Relaxed structures: P4/nmm NaMgAs(001) on Fd-3m Ge(100)

4 cells of NaMgAs(001) on 5 of Ge(100), with [010] along [01-3]; the film is strained by +2.5% and +2.5% in the plane and −1.2% along its normal. The learned potential PET-MAD placed the film on the substrate, for up to three pairs of terminations. DFT then relaxed up to 6 Å on each side of the interface, with the rest of the substrate held and the rest of the film rigid, and the same atoms of each slab alone.

The interface (24 As, 80 Ge, 10 H, 24 Mg and 24 Na atoms), relaxed in r2SCAN+rVV10:
162
Lattice="4.0008 8.0016 0 -8.0016 4.0008 0 0 0 56" pbc="T T F"
H -2.807 2.016 6.727
H -1.188 2.007 6.732
H -6.807 6.016 6.727
H -5.189 6.008 6.732
H -2.807 6.016 6.727
H -1.188 6.008 6.732
H 1.194 6.016 6.727
H 2.812 6.008 6.732
H -2.807 10.017 6.727
H -1.188 10.009 6.732
Ge -3.996 2.009 7.671
Ge 0.005 2.009 7.671
Ge -3.996 6.01 7.671
Ge 0.005 6.01 7.671
Ge -3.996 10.011 7.671
Ge 0.003 0.008 9.049
Ge -3.997 4.009 9.049
Ge 0.003 4.009 9.049
Ge -3.997 8.01 9.049
Ge 0.003 8.01 9.049
Ge -5.998 4.005 10.458
Ge -1.997 4.005 10.458
Ge 2.004 4.005 10.458
Ge -1.997 8.006 10.458
Ge 2.004 8.006 10.458
Ge -1.999 2.005 11.879
Ge -6 6.005 11.879
Ge -1.999 6.005 11.879
Ge 2.001 6.005 11.879
Ge -2 10.006 11.879
Ge -4.001 2 13.295
Ge 0 2 13.295
Ge -4.001 6.001 13.295
Ge 0 6.001 13.295
Ge -4.001 10.002 13.295
Ge 0 0 14.71
Ge -4.001 4.001 14.71
Ge 0 4.001 14.71
Ge -4.001 8.002 14.71
Ge 0 8.002 14.71
Ge -6.001 4.001 16.124
Ge -2 4.001 16.124
Ge 2 4.001 16.124
Ge -2 8.002 16.124
Ge 2 8.002 16.124
Ge -2 2 17.539
Ge -6.001 6.001 17.539
Ge -2 6.001 17.539
Ge 2 6.001 17.539
Ge -2 10.002 17.539
Ge -4.001 2 18.953
Ge 0 2 18.953
Ge -4.001 6.001 18.953
Ge 0 6.001 18.953
Ge -4.001 10.002 18.953
Ge 0 0 20.368
Ge -4.001 4.001 20.368
Ge 0 4.001 20.368
Ge -4.001 8.002 20.368
Ge 0 8.002 20.368
Ge -6.001 4.001 21.782
Ge -2 4.001 21.782
Ge 2 4.001 21.782
Ge -2 8.002 21.782
Ge 2 8.002 21.782
Ge -2 2 23.197
Ge -6.001 6.001 23.197
Ge -2 6.001 23.197
Ge 2 6.001 23.197
Ge -2 10.002 23.197
Ge -0.012 1.949 24.61
Ge -3.987 2.089 24.584
Ge 0.003 5.935 24.598
Ge -3.995 6.059 24.611
Ge -4.019 9.993 24.661
Ge 0.078 8.024 25.848
Ge -0.034 3.919 26.041
Ge -3.975 4.099 26.035
Ge -3.99 7.987 26.134
Ge 3.983 7.995 26.092
Ge -1.798 8.138 27.343
Ge -5.974 3.933 27.445
Ge 1.902 3.977 27.515
Ge 1.902 7.969 27.455
Ge -2.004 4.042 27.569
Ge -1.012 6.141 28.716
Ge -2.884 2.022 28.806
Ge -5.545 5.885 28.831
Ge 1.476 5.996 28.927
Ge -1.427 10.008 28.953
Na -3.464 7.896 29.573
Na -4.11 11.204 29.711
Na 0.259 3.537 30.328
Na -3.421 4.895 30.251
As -2.649 2.45 31.345
As -1.05 6.464 31.345
As -6.685 4.801 31.427
As -4.908 8.633 31.7
Mg 0.141 8.537 32.661
Mg -4.821 3.528 32.789
Mg -0.749 1.555 32.907
Mg 1.125 5.618 32.922
Mg -2.898 7.561 32.946
Mg -3.822 10.6 32.941
Mg -1.819 4.517 32.958
Mg -5.789 6.616 33.045
As -1.746 9.569 34.341
As -3.796 5.456 34.447
As 2.105 7.651 34.383
As 0.131 3.595 34.473
Na -2.833 2.578 35.48
Na -6.834 4.579 35.48
Na -0.833 6.579 35.48
Na -4.833 8.579 35.48
Na 0.167 3.58 37.364
Na -3.834 5.58 37.364
Na 2.167 7.581 37.364
Na -1.834 9.581 37.364
As -2.833 2.579 38.42
As -6.833 4.579 38.42
As -0.832 6.58 38.42
As -4.833 8.58 38.42
Mg -0.834 1.579 39.924
Mg -4.834 3.579 39.924
Mg -1.834 4.58 39.923
Mg 1.167 5.58 39.924
Mg -5.835 6.58 39.923
Mg -2.834 7.58 39.924
Mg 0.166 8.581 39.923
Mg -3.835 10.581 39.923
As 0.166 3.579 41.425
As -3.834 5.579 41.425
As 2.167 7.579 41.425
As -1.834 9.58 41.425
Na -2.833 2.578 42.481
Na -6.834 4.579 42.481
Na -0.833 6.579 42.481
Na -4.833 8.579 42.481
Na 0.167 3.58 44.365
Na -3.834 5.58 44.365
Na 2.167 7.581 44.365
Na -1.834 9.581 44.365
As -2.842 2.581 45.391
As -6.843 4.581 45.391
As -0.842 6.582 45.391
As -4.842 8.582 45.391
Mg -0.846 1.58 46.87
Mg -4.846 3.58 46.87
Mg -1.849 4.578 46.869
Mg 1.155 5.581 46.87
Mg -5.85 6.578 46.869
Mg -2.846 7.581 46.87
Mg 0.151 8.579 46.869
Mg -3.85 10.579 46.869
As 0.153 3.58 48.378
As -3.848 5.58 48.378
As 2.153 7.58 48.378
As -1.847 9.581 48.378
Na -2.844 2.581 49.286
Na -6.845 4.582 49.286
Na -0.844 6.582 49.286
Na -4.844 8.583 49.286

The strained slab of P4/nmm NaMgAs(001) alone (24 As, 24 Mg and 24 Na atoms), relaxed in r2SCAN+rVV10:
72
Lattice="4.0008 8.0016 0 -8.0016 4.0008 0 0 0 32" pbc="T T F"
Na 0.162 3.608 6.568
Na -3.839 5.608 6.568
Na 2.163 7.609 6.568
Na -1.838 9.609 6.568
As -2.839 2.606 7.487
As -6.84 4.606 7.487
As -0.838 6.607 7.487
As -4.839 8.607 7.487
Mg -0.838 1.606 9.015
Mg -4.839 3.606 9.015
Mg -1.839 4.606 9.015
Mg 1.162 5.606 9.015
Mg -5.839 6.607 9.015
Mg -2.839 7.607 9.015
Mg 0.162 8.607 9.015
Mg -3.839 10.608 9.015
As 0.162 3.606 10.506
As -3.839 5.607 10.506
As 2.162 7.607 10.506
As -1.839 9.607 10.506
Na -2.835 2.604 11.55
Na -6.836 4.605 11.55
Na -0.834 6.605 11.55
Na -4.835 8.605 11.55
Na 0.165 3.606 13.435
Na -3.836 5.606 13.435
Na 2.165 7.607 13.435
Na -1.835 9.607 13.435
As -2.834 2.605 14.491
As -6.835 4.605 14.491
As -0.834 6.606 14.491
As -4.835 8.606 14.491
Mg -0.836 1.605 15.994
Mg -4.836 3.606 15.994
Mg -1.836 4.606 15.994
Mg 1.165 5.606 15.994
Mg -5.837 6.607 15.994
Mg -2.836 7.606 15.994
Mg 0.164 8.607 15.994
Mg -3.837 10.607 15.994
As 0.164 3.605 17.496
As -3.836 5.605 17.496
As 2.165 7.606 17.496
As -1.836 9.606 17.496
Na -2.835 2.604 18.552
Na -6.836 4.605 18.552
Na -0.834 6.605 18.552
Na -4.835 8.605 18.552
Na 0.165 3.606 20.436
Na -3.836 5.606 20.436
Na 2.165 7.607 20.436
Na -1.835 9.607 20.436
As -2.844 2.607 21.462
As -6.845 4.607 21.462
As -0.844 6.608 21.462
As -4.844 8.608 21.462
Mg -0.847 1.606 22.941
Mg -4.848 3.607 22.941
Mg -1.851 4.604 22.94
Mg 1.153 5.607 22.941
Mg -5.852 6.604 22.94
Mg -2.848 7.607 22.941
Mg 0.149 8.605 22.94
Mg -3.852 10.605 22.94
As 0.151 3.606 24.449
As -3.85 5.606 24.449
As 2.151 7.607 24.449
As -1.849 9.607 24.449
Na -2.846 2.607 25.357
Na -6.847 4.608 25.357
Na -0.845 6.608 25.357
Na -4.846 8.609 25.357
